CaHfAsBr (Pmm2)

CaHfAsBr was built from CaTiAsI (Pmm2; itself a randomly generated crystal) by replacing I by Br, then replacing Ti by Hf.

Method
We optimised the atoms and lattice with plane-wave PBEsol, keeping the symmetry.

Computing times, on virtual CPUs of a shared Intel Xeon (Granite Rapids) server
Method | k-points | One run
PBEsol | 7×8×9 | 25 s on 1 CPU
r2SCAN | 7×8×9 | 90 s on 1 CPU
HSEsol | 4×5×5 | 2.4 min on 2 CPUs
One run is the wall time to compute the 4-atom cell from scratch, at fixed geometry with those k-points, plus any analysis of its bands, orbitals and charges, which differs between methods.

A machine-learned potential finds that this structure, once disturbed, distorts and gains at least 116 meV per atom. The density of states is a broadened average over interpolated bands, and can be 20% or more from the value at the Fermi level itself. The formation energy's elemental references include the Br2 molecule. The Fermi velocity is from interpolated bands, which at times puts it 10 to 20% too low.

Structure
Orthorhombic, Pmm2 (No. 25), with a = 4.062 Å, b = 5.394 Å, c = 4.084 Å
Ca 1d (1/2, 1/2, 0.053)
Hf 1a (0, 0, 0.552)
As 1b (0, 1/2, 0.554)
Br 1c (1/2, 0, 0.077)

Properties
Method | Formation energy (eV/atom) | Volume per atom (Å³) | Density of states at E_F (states/eV per atom) | Mean Fermi velocity (10⁵ m/s)
PBEsol | −0.789 | 22.37 | 0.63 | 5.6

It has no band gap in PBEsol, and the states at the Fermi level are mainly Hf d. The machine-learned potential PET-OMat-S has no result, as it relaxes the crystal to another structure.